Relaxed structures from a DFT study of one added water molecule (whole or as two hydroxyls) in amorphous In-Ga oxide (In:Ga = 1:5)

They can include metastable forms and reference structures, such as a clean host or a free molecule. Learned potentials proposed many of the starting structures, and made any amorphous part.

A periodic cell (Ga60H2In12O109), relaxed in r2SCAN:
183
Lattice="12.9808 0 0 0 12.9808 0 0 0 12.9808" pbc="T T T"
Ga 1.082 10.477 0.044
O 6.25 9.853 0.071
O 12.628 11.683 0.106
H 3.192 12.106 0.062
O 10.533 8.365 0.498
O 2.379 11.823 0.511
Ga 0.664 7.44 0.633
O 8.444 0.743 0.677
O 4.597 2.128 0.729
O 2.491 7.352 0.795
O 0.233 1.682 0.867
O 2.06 3.573 0.873
O 12.282 4.282 0.92
O 9.088 10.875 1.018
O 7.708 3.834 1.127
Ga 5.903 6.33 1.068
Ga 12.678 0.013 1.372
Ga 3.888 3.737 1.392
In 10.832 2.756 1.637
In 10.692 6.552 1.637
O 5.138 7.944 1.607
Ga 5.09 0.425 1.72
Ga 7.703 2.069 1.719
Ga 10.094 9.551 1.829
Ga 9.42 12.534 1.806
O 10.964 0.566 1.863
Ga 5.724 9.833 1.86
O 1.267 9.978 1.866
O 7.526 6.338 1.97
O 4.807 5.245 2.119
O 12.729 6.929 2.116
Ga 0.663 3.449 2.214
Ga 3.377 8.185 2.189
O 6 11.762 2.171
O 3.891 9.991 2.336
Ga 2.584 11.361 2.381
O 10.079 4.79 2.49
O 3.542 0.008 2.683
O 6.351 1.41 2.743
Ga 8.112 4.716 2.868
O 10.977 10.725 2.907
O 0.561 12.434 2.898
O 9.02 2.5 2.994
O 9.825 8.056 3.03
O 12.01 2.932 3.332
O 3.632 3.218 3.26
O 7.01 9.633 3.28
O 1.116 4.906 3.419
O 1.344 2.13 3.529
In 12.942 10.402 3.524
O 8.649 12.258 3.496
In 7.707 7.648 3.643
Ga 6.975 11.518 3.695
Ga 3.017 1.409 3.802
O 6.561 3.988 3.845
Ga 0.777 6.871 3.781
O 2.485 7.727 3.764
Ga 5.189 5.256 3.94
H 2.234 9.446 4.122
In 12.71 0.956 4.314
O 8.507 5.779 4.336
O 12.661 8.426 4.281
O 2.006 10.389 4.341
In 11.159 4.538 4.361
Ga 6.239 2.288 4.482
Ga 2.426 4.082 4.479
O 5.844 6.919 4.45
Ga 10.904 8.083 4.648
Ga 9.338 1.923 4.731
O 10.673 0.732 4.895
O 4.641 1.463 4.931
In 10.155 11.609 4.871
O 3.741 5.299 5.109
O 2.609 0.023 5.167
O 12.271 11.614 5.227
O 6.183 12.088 5.301
O 7.693 1.563 5.429
O 10.982 6.376 5.364
O 10.061 9.486 5.434
O 9.698 3.599 5.606
O 1.04 6.291 5.603
Ga 4.408 12.61 5.625
O 2.421 2.944 5.995
In 2.956 7.131 5.987
O 8.031 7.769 5.952
O 12.218 3.982 6.209
Ga 6.226 7.259 6.238
Ga 2.209 10.467 6.218
O 0.283 1.181 6.313
In 8.905 5.773 6.328
O 3.972 10.865 6.315
O 5.92 3.061 6.503
Ga 8.573 9.457 6.581
O 8.801 11.399 6.561
Ga 4.121 2.568 6.68
O 1.643 8.789 6.697
O 4.696 8.081 6.768
Ga 1.96 0.512 6.864
Ga 12.916 5.588 6.865
O 6.751 9.823 6.948
Ga 6.997 11.741 7.018
Ga 12.556 11.689 7.022
O 6.84 5.763 7.153
O 4.018 0.701 7.303
Ga 7.502 2.019 7.267
Ga 0.541 2.764 7.313
Ga 10.593 3.418 7.308
O 1.391 11.732 7.291
O 9.404 1.962 7.646
Ga 4.929 9.797 7.568
O 12.097 9.97 7.705
Ga 0.167 8.479 7.802
O 7.013 0.396 8.028
Ga 5.894 4.439 8.023
O 0.988 4.457 8.009
O 10.059 5.112 7.999
O 12.174 6.867 7.966
O 4.092 3.837 8.123
O 2.814 6.562 8.103
O 11.382 12.515 8.137
O 9.205 9.147 8.336
O 1.729 1.628 8.417
O 11.931 2.628 8.393
O 5.568 11.382 8.418
O 7.167 3.227 8.689
Ga 2.63 4.826 8.69
Ga 10.198 0.781 8.815
In 10.43 10.743 8.818
O 3.507 9.484 8.885
Ga 4.562 12.833 8.87
Ga 10.923 6.175 9.398
Ga 2.767 7.859 9.371
O 0.952 8.364 9.495
O 9.113 12.332 9.474
O 2.923 12.351 9.616
Ga 8.24 8.479 9.7
O 5.713 5.301 9.778
Ga 7.298 12.962 9.894
Ga 1.728 0.731 10.035
O 6.526 7.986 9.951
O 8.945 6.758 10.15
Ga 11.899 2.909 10.207
O 5.419 0.496 10.329
Ga 2.915 10.626 10.256
O 10.499 1.755 10.377
Ga 7.076 2.998 10.486
O 2.787 4.866 10.517
O 11.508 4.77 10.554
Ga 7.132 6.16 10.646
O 11.406 7.626 10.59
O 11.56 10.514 10.615
O 0.061 0.486 10.657
Ga 12.788 9.029 10.813
O 7.885 1.436 10.959
Ga 4.532 4.545 11.003
O 3.447 7.53 11.071
O 1.33 10.482 11.131
O 7.211 11.58 11.135
O 5.358 2.938 11.161
O 7.853 4.475 11.242
O 8.963 9.127 11.271
O 4.366 10.352 11.339
O 0.339 3.182 11.368
Ga 12.06 12.152 11.386
O 2.683 1.505 11.504
In 5.309 8.462 11.662
Ga 9.991 7.633 11.813
Ga 9.469 1.3 11.942
Ga 4.565 1.407 11.896
In 9.024 11.036 11.941
O 10.338 12.635 12.022
Ga 12.606 4.741 12.137
Ga 5.695 11.361 12.122
O 0.809 6.142 12.236
Ga 2.694 6.168 12.154
O 6.347 6.715 12.286
Ga 1.431 2.314 12.612
O 0.135 8.86 12.629
O 9.973 2.919 12.734
Ga 8.87 4.422 12.742
O 4.112 5.084 12.727
O 9.869 5.962 12.754
O 4.905 12.797 12.896

A periodic cell (Ga60H2In12O109), relaxed in HSE06:
183
Lattice="12.9808 0 0 0 12.9808 0 0 0 12.9808" pbc="T T T"
Ga 1.081 10.499 0.049
H 3.221 12.113 0.037
O 6.232 9.843 0.073
O 12.648 11.722 0.105
O 10.521 8.371 0.507
O 2.436 11.783 0.496
Ga 0.67 7.431 0.631
O 8.413 0.751 0.669
O 4.598 2.12 0.717
O 2.496 7.363 0.795
O 0.252 1.68 0.883
O 2.065 3.565 0.87
O 12.291 4.261 0.912
O 9.085 10.882 1.024
O 7.722 3.846 1.131
Ga 5.934 6.33 1.081
Ga 12.639 0.035 1.389
Ga 3.892 3.729 1.379
In 10.826 2.782 1.641
In 10.677 6.572 1.647
O 5.158 7.926 1.631
Ga 5.087 0.425 1.717
Ga 7.7 2.084 1.716
O 10.916 0.6 1.802
Ga 10.091 9.56 1.837
Ga 9.389 12.551 1.802
Ga 5.737 9.816 1.867
O 1.256 10.067 1.886
O 7.547 6.339 1.986
O 4.829 5.232 2.099
O 12.723 6.912 2.099
Ga 0.668 3.461 2.207
Ga 3.402 8.145 2.202
O 5.978 11.751 2.185
O 3.908 9.95 2.349
Ga 2.651 11.328 2.354
O 10.092 4.808 2.502
O 3.526 0.006 2.671
O 6.35 1.413 2.729
Ga 8.122 4.711 2.881
O 10.973 10.725 2.912
O 9.011 2.523 2.996
O 9.818 8.063 3.032
O 0.443 12.505 2.956
O 3.649 3.211 3.245
O 12.003 2.951 3.333
O 7.016 9.625 3.281
O 1.125 4.915 3.414
O 1.356 2.172 3.543
In 12.937 10.45 3.543
O 8.636 12.248 3.488
In 7.712 7.64 3.655
Ga 6.966 11.508 3.699
Ga 3.014 1.409 3.804
O 6.56 3.982 3.843
Ga 0.771 6.878 3.772
O 2.479 7.727 3.759
Ga 5.188 5.247 3.926
H 2.211 9.449 4.122
O 12.654 8.441 4.236
In 12.692 1.024 4.317
O 1.998 10.388 4.349
In 11.145 4.547 4.374
O 8.507 5.772 4.35
O 5.859 6.9 4.445
Ga 6.242 2.281 4.476
Ga 2.433 4.066 4.455
Ga 10.91 8.098 4.643
Ga 9.337 1.929 4.728
O 10.664 0.729 4.86
O 4.649 1.453 4.921
In 10.144 11.606 4.864
O 3.729 5.311 5.076
O 2.613 0.034 5.167
O 12.226 11.565 5.268
O 6.165 12.074 5.3
O 7.697 1.569 5.426
O 10.974 6.389 5.351
O 10.053 9.479 5.437
O 9.704 3.593 5.61
O 1.027 6.316 5.597
Ga 4.401 12.615 5.636
O 2.452 2.941 5.977
In 2.946 7.127 5.979
O 8.022 7.771 5.957
O 12.205 3.998 6.217
Ga 6.22 7.251 6.23
Ga 2.199 10.464 6.219
O 0.281 1.218 6.298
In 8.907 5.792 6.332
O 3.957 10.868 6.318
O 5.927 3.047 6.505
O 8.77 11.393 6.516
Ga 8.569 9.461 6.583
Ga 4.131 2.563 6.674
O 4.687 8.079 6.74
O 1.636 8.79 6.708
Ga 1.939 0.518 6.847
Ga 12.93 5.585 6.861
O 6.745 9.815 6.962
Ga 12.534 11.641 7.045
Ga 6.986 11.734 7.011
O 6.841 5.761 7.147
O 4.016 0.704 7.303
Ga 7.505 2.008 7.266
Ga 0.53 2.766 7.33
Ga 10.585 3.431 7.317
O 1.37 11.739 7.268
Ga 4.921 9.796 7.552
O 9.41 1.963 7.656
Ga 0.177 8.465 7.825
O 12.094 9.942 7.754
O 7.021 0.386 8.026
Ga 5.909 4.433 8.018
O 1.017 4.454 7.98
O 10.054 5.13 7.998
O 12.194 6.849 7.979
O 4.108 3.847 8.107
O 2.819 6.568 8.094
O 11.366 12.493 8.146
O 9.189 9.176 8.346
O 1.716 1.613 8.409
O 11.928 2.661 8.403
O 5.556 11.386 8.399
O 7.171 3.219 8.686
Ga 2.649 4.831 8.671
Ga 10.183 0.765 8.818
O 3.513 9.476 8.885
In 10.44 10.729 8.867
Ga 4.556 12.829 8.865
Ga 10.944 6.172 9.406
Ga 2.777 7.853 9.37
O 0.964 8.349 9.512
O 9.104 12.318 9.465
O 2.922 12.343 9.614
Ga 8.253 8.475 9.71
O 5.731 5.289 9.784
Ga 7.295 12.96 9.893
Ga 1.727 0.722 10.031
O 6.545 7.98 9.976
Ga 11.891 2.905 10.217
O 8.952 6.763 10.171
O 5.415 0.491 10.321
Ga 2.926 10.619 10.255
O 10.509 1.735 10.38
Ga 7.076 3.002 10.483
O 2.8 4.876 10.493
O 0.065 0.469 10.65
O 11.517 4.768 10.565
O 11.418 7.626 10.599
O 11.592 10.515 10.626
Ga 7.135 6.16 10.659
Ga 12.812 9.033 10.831
O 7.893 1.441 10.941
Ga 4.533 4.537 10.994
O 5.357 2.93 11.15
O 3.462 7.525 11.067
O 1.353 10.458 11.143
O 7.206 11.592 11.15
O 7.852 4.474 11.25
O 8.995 9.145 11.26
O 4.387 10.339 11.318
O 0.336 3.168 11.372
Ga 12.049 12.161 11.396
O 2.678 1.494 11.503
In 5.315 8.456 11.655
Ga 10.004 7.637 11.817
Ga 9.462 1.297 11.945
Ga 4.563 1.402 11.888
In 8.995 11.034 11.964
O 10.315 12.619 12.005
Ga 12.626 4.732 12.14
Ga 2.705 6.17 12.149
Ga 5.688 11.354 12.123
O 0.823 6.133 12.242
O 6.337 6.712 12.295
Ga 1.432 2.305 12.617
O 9.962 2.915 12.741
Ga 8.877 4.427 12.741
O 4.095 5.064 12.712
O 0.147 8.868 12.651
O 9.867 5.971 12.769
O 4.909 12.795 12.891

A periodic cell (Ga60H2In12O109), relaxed in r2SCAN:
183
Lattice="12.9808 0 0 0 12.9808 0 0 0 12.9808" pbc="T T T"
O 6.378 9.851 0.057
Ga 1.122 10.537 0.058
O 12.664 11.723 0.109
O 2.392 12.221 0.138
O 10.542 8.374 0.478
O 8.377 0.735 0.615
Ga 0.706 7.411 0.61
O 4.582 2.079 0.712
O 2.092 3.591 0.832
O 2.53 7.332 0.78
O 0.328 1.671 0.87
O 12.305 4.262 0.881
Ga 5.958 6.226 1.018
O 9.11 10.875 1.009
H 2.447 12.695 0.995
O 7.694 3.847 1.059
Ga 12.591 0.057 1.378
Ga 3.908 3.713 1.382
O 5.188 7.889 1.414
In 10.805 2.818 1.615
In 10.713 6.557 1.612
Ga 5.109 0.379 1.698
O 10.873 0.636 1.736
Ga 7.67 2.084 1.653
Ga 10.13 9.554 1.823
Ga 5.828 9.761 1.83
O 1.469 10.22 1.826
Ga 9.365 12.56 1.762
O 7.555 6.295 1.964
O 4.807 5.236 2.115
O 12.76 6.892 2.079
Ga 0.683 3.404 2.169
Ga 3.489 8.026 2.214
O 5.971 11.719 2.193
O 10.119 4.797 2.485
O 4.053 9.818 2.455
O 3.436 12.895 2.538
O 6.353 1.387 2.7
Ga 8.147 4.669 2.862
O 11.036 10.701 2.895
Ga 2.803 11.099 2.85
O 0.367 12.53 2.942
O 8.968 2.552 2.956
O 9.86 8.04 3.011
O 3.661 3.166 3.229
O 7.09 9.599 3.246
O 12.014 2.9 3.295
O 1.09 4.853 3.415
O 1.381 2.15 3.541
O 8.653 12.247 3.461
In 7.758 7.603 3.631
In 0.031 10.444 3.551
O 2.581 7.493 3.716
Ga 6.997 11.483 3.692
Ga 3.029 1.357 3.766
O 6.565 3.963 3.803
Ga 0.818 6.837 3.752
Ga 5.201 5.232 3.937
O 12.716 8.414 4.21
In 12.696 0.998 4.328
In 11.252 4.541 4.347
O 8.513 5.737 4.331
Ga 2.429 4.023 4.447
O 5.854 6.911 4.412
O 1.964 10.492 4.362
Ga 6.243 2.273 4.455
Ga 10.968 8.084 4.617
Ga 9.347 1.944 4.683
O 10.655 0.73 4.838
In 10.179 11.596 4.834
O 4.67 1.396 4.86
O 2.655 0.024 5.138
O 3.766 5.22 5.116
O 11.008 6.376 5.338
O 12.245 11.578 5.271
O 6.211 12.049 5.293
O 7.712 1.565 5.392
O 10.102 9.464 5.41
O 9.759 3.589 5.569
O 1.058 6.272 5.592
Ga 4.447 12.599 5.653
In 2.981 7.113 5.934
O 8.056 7.756 5.921
O 2.431 2.915 5.998
Ga 2.233 10.42 6.148
O 12.271 3.972 6.199
Ga 6.25 7.248 6.205
O 0.297 1.17 6.308
In 8.955 5.767 6.307
O 3.998 10.849 6.307
O 5.912 3.033 6.453
O 8.812 11.377 6.499
Ga 8.617 9.442 6.553
Ga 4.123 2.559 6.677
O 4.718 8.062 6.738
O 1.689 8.758 6.712
Ga 1.965 0.471 6.832
Ga 12.972 5.568 6.878
O 6.788 9.789 6.968
Ga 12.593 11.631 7.041
Ga 7.029 11.708 7.006
O 6.865 5.746 7.112
Ga 7.538 1.992 7.227
O 4.053 0.687 7.286
Ga 0.593 2.746 7.305
Ga 10.633 3.4 7.28
O 1.434 11.696 7.272
O 9.443 1.941 7.622
Ga 4.955 9.777 7.551
O 12.141 9.924 7.741
Ga 0.233 8.452 7.834
O 7.045 0.375 7.99
O 1.029 4.433 8.024
Ga 5.915 4.425 7.974
O 10.098 5.094 7.973
O 12.225 6.844 7.982
O 4.122 3.81 8.128
O 2.851 6.544 8.092
O 11.446 12.482 8.174
O 9.249 9.143 8.307
O 1.767 1.584 8.393
O 11.967 2.614 8.372
O 5.596 11.369 8.408
O 7.186 3.206 8.627
Ga 2.671 4.816 8.695
Ga 10.24 0.756 8.79
O 3.578 9.458 8.905
In 10.49 10.707 8.856
Ga 4.59 12.819 8.855
Ga 10.95 6.174 9.385
Ga 2.835 7.83 9.37
O 9.145 12.306 9.431
O 1.021 8.357 9.531
O 2.976 12.321 9.641
O 5.759 5.286 9.735
Ga 8.27 8.482 9.662
Ga 7.338 12.946 9.849
Ga 1.779 0.714 10.022
O 6.57 7.974 9.962
O 9.012 6.765 10.095
Ga 11.925 2.908 10.181
O 5.459 0.514 10.294
Ga 2.987 10.59 10.272
O 10.55 1.727 10.358
Ga 7.13 2.987 10.426
O 2.843 4.846 10.523
O 11.527 4.764 10.537
Ga 7.192 6.145 10.581
O 11.472 7.617 10.607
O 11.641 10.504 10.635
O 0.126 0.484 10.682
O 7.935 1.424 10.893
Ga 12.852 9.012 10.857
Ga 4.599 4.543 10.986
O 7.944 4.463 11.137
O 3.521 7.494 11.068
O 7.242 11.566 11.088
O 5.449 2.95 11.187
O 9.027 9.135 11.215
O 1.422 10.456 11.188
O 0.367 3.185 11.338
O 2.75 1.576 11.43
O 4.395 10.3 11.416
Ga 12.088 12.164 11.383
In 5.37 8.401 11.73
Ga 10.03 7.637 11.791
Ga 9.492 1.293 11.912
Ga 4.618 1.413 11.855
In 9.036 11.02 11.938
O 10.35 12.62 11.991
Ga 12.637 4.743 12.107
Ga 5.757 11.327 12.101
O 0.85 6.139 12.199
Ga 2.746 6.145 12.151
O 6.458 6.644 12.252
Ga 1.472 2.321 12.563
O 9.965 2.919 12.701
Ga 8.877 4.432 12.687
O 4.195 5.083 12.718
O 9.885 5.965 12.73
O 0.173 8.891 12.696
H 3.338 12.233 12.835
O 4.957 12.773 12.857

A periodic cell (Ga60H2In12O109), relaxed in HSE06:
183
Lattice="12.9808 0 0 0 12.9808 0 0 0 12.9808" pbc="T T T"
O 6.327 9.831 0.065
Ga 1.116 10.536 0.058
O 12.671 11.732 0.103
O 2.407 12.209 0.152
O 10.54 8.368 0.486
O 8.384 0.74 0.624
Ga 0.71 7.408 0.607
O 4.59 2.071 0.702
O 2.093 3.564 0.834
O 2.534 7.352 0.772
O 0.332 1.65 0.868
O 12.319 4.231 0.88
Ga 5.98 6.26 1.047
O 9.12 10.877 1.007
H 2.456 12.695 0.998
O 7.725 3.846 1.081
Ga 12.587 0.052 1.384
Ga 3.912 3.705 1.362
O 5.197 7.884 1.507
In 10.816 2.816 1.623
In 10.705 6.566 1.625
Ga 5.107 0.378 1.701
O 10.87 0.638 1.723
Ga 7.688 2.086 1.666
Ga 10.129 9.553 1.824
Ga 5.811 9.757 1.849
O 1.442 10.248 1.831
Ga 9.365 12.56 1.766
O 7.578 6.303 1.974
O 4.845 5.209 2.089
O 12.757 6.874 2.063
Ga 0.693 3.411 2.174
Ga 3.475 8.042 2.218
O 5.964 11.716 2.205
O 4.023 9.837 2.429
O 10.13 4.803 2.49
O 3.432 12.905 2.542
O 6.358 1.391 2.692
Ga 2.784 11.115 2.844
Ga 8.156 4.673 2.87
O 11.032 10.692 2.899
O 8.985 2.548 2.967
O 9.851 8.044 3.01
O 0.327 12.539 2.965
O 3.664 3.168 3.215
O 12.012 2.921 3.305
O 7.078 9.596 3.256
O 1.113 4.858 3.409
O 1.379 2.15 3.528
O 8.652 12.228 3.458
In 7.759 7.604 3.64
In 0.018 10.452 3.561
Ga 0.812 6.838 3.743
O 2.566 7.508 3.712
Ga 6.993 11.477 3.697
Ga 3.03 1.371 3.771
O 6.576 3.959 3.81
Ga 5.21 5.226 3.917
O 12.7 8.412 4.177
In 12.687 1.03 4.319
O 8.523 5.738 4.339
Ga 2.451 4.034 4.433
In 11.219 4.54 4.359
O 5.878 6.89 4.412
O 1.948 10.518 4.358
Ga 6.258 2.266 4.453
Ga 10.961 8.086 4.613
Ga 9.354 1.938 4.694
O 10.658 0.72 4.824
In 10.172 11.588 4.833
O 4.681 1.401 4.857
O 2.666 0.04 5.141
O 3.769 5.246 5.085
O 11 6.379 5.329
O 12.218 11.543 5.286
O 6.202 12.045 5.295
O 7.72 1.563 5.398
O 10.087 9.454 5.41
O 9.754 3.582 5.581
O 1.051 6.291 5.582
Ga 4.448 12.61 5.66
In 2.971 7.124 5.919
O 8.049 7.754 5.932
O 2.465 2.915 5.966
Ga 2.223 10.432 6.14
O 12.251 3.987 6.204
Ga 6.244 7.236 6.202
O 0.299 1.203 6.286
In 8.95 5.781 6.312
O 3.986 10.856 6.298
O 5.931 3.021 6.466
O 8.794 11.369 6.478
Ga 8.609 9.441 6.56
Ga 4.14 2.558 6.667
O 4.712 8.064 6.71
O 1.678 8.77 6.704
Ga 1.951 0.483 6.816
Ga 12.977 5.57 6.864
O 6.781 9.787 6.97
Ga 12.577 11.609 7.046
Ga 7.023 11.704 7.003
O 6.867 5.744 7.113
Ga 7.539 1.984 7.237
O 1.415 11.71 7.249
O 4.061 0.696 7.288
Ga 0.577 2.75 7.311
Ga 10.624 3.414 7.292
Ga 4.946 9.78 7.527
O 9.446 1.946 7.636
Ga 0.235 8.451 7.835
O 12.136 9.915 7.761
O 7.059 0.365 8.001
O 1.053 4.434 7.983
Ga 5.933 4.419 7.98
O 10.092 5.114 7.973
O 12.241 6.835 7.984
O 4.136 3.829 8.101
O 2.848 6.559 8.073
O 11.425 12.471 8.164
O 9.233 9.166 8.322
O 1.758 1.581 8.379
O 11.966 2.645 8.38
O 5.586 11.373 8.383
O 7.193 3.2 8.64
Ga 2.686 4.829 8.663
Ga 10.227 0.746 8.795
O 3.579 9.456 8.896
In 10.493 10.703 8.874
Ga 4.593 12.819 8.85
Ga 10.972 6.169 9.39
Ga 2.832 7.834 9.359
O 9.143 12.297 9.437
O 1.022 8.359 9.528
O 2.974 12.321 9.625
Ga 8.289 8.471 9.681
O 5.772 5.272 9.751
Ga 7.34 12.947 9.863
Ga 1.779 0.713 10.01
O 6.591 7.966 9.979
O 9.011 6.762 10.13
Ga 11.92 2.906 10.189
O 5.459 0.496 10.297
Ga 2.992 10.594 10.26
O 10.556 1.716 10.361
Ga 7.125 2.992 10.438
O 11.541 4.762 10.547
O 2.847 4.866 10.485
Ga 7.184 6.144 10.613
O 11.474 7.615 10.604
O 11.663 10.507 10.627
O 0.129 0.463 10.659
O 7.94 1.431 10.894
Ga 12.861 9.014 10.856
Ga 4.583 4.53 10.976
O 3.521 7.498 11.056
O 7.249 11.577 11.119
O 5.431 2.936 11.165
O 7.924 4.463 11.176
O 9.05 9.143 11.22
O 1.446 10.436 11.198
O 0.365 3.167 11.342
O 2.742 1.56 11.43
O 4.419 10.305 11.371
Ga 12.086 12.166 11.383
In 5.365 8.411 11.69
Ga 10.042 7.632 11.797
Ga 9.494 1.289 11.918
Ga 4.611 1.403 11.854
In 9.034 11.02 11.947
O 10.344 12.611 11.979
Ga 12.656 4.726 12.116
Ga 2.749 6.153 12.139
Ga 5.753 11.322 12.11
O 0.86 6.126 12.21
O 6.411 6.657 12.267
Ga 1.468 2.303 12.569
O 9.97 2.909 12.715
Ga 8.894 4.426 12.701
O 4.15 5.052 12.699
O 9.891 5.965 12.747
O 0.176 8.885 12.691
H 3.348 12.232 12.846
O 4.952 12.765 12.862
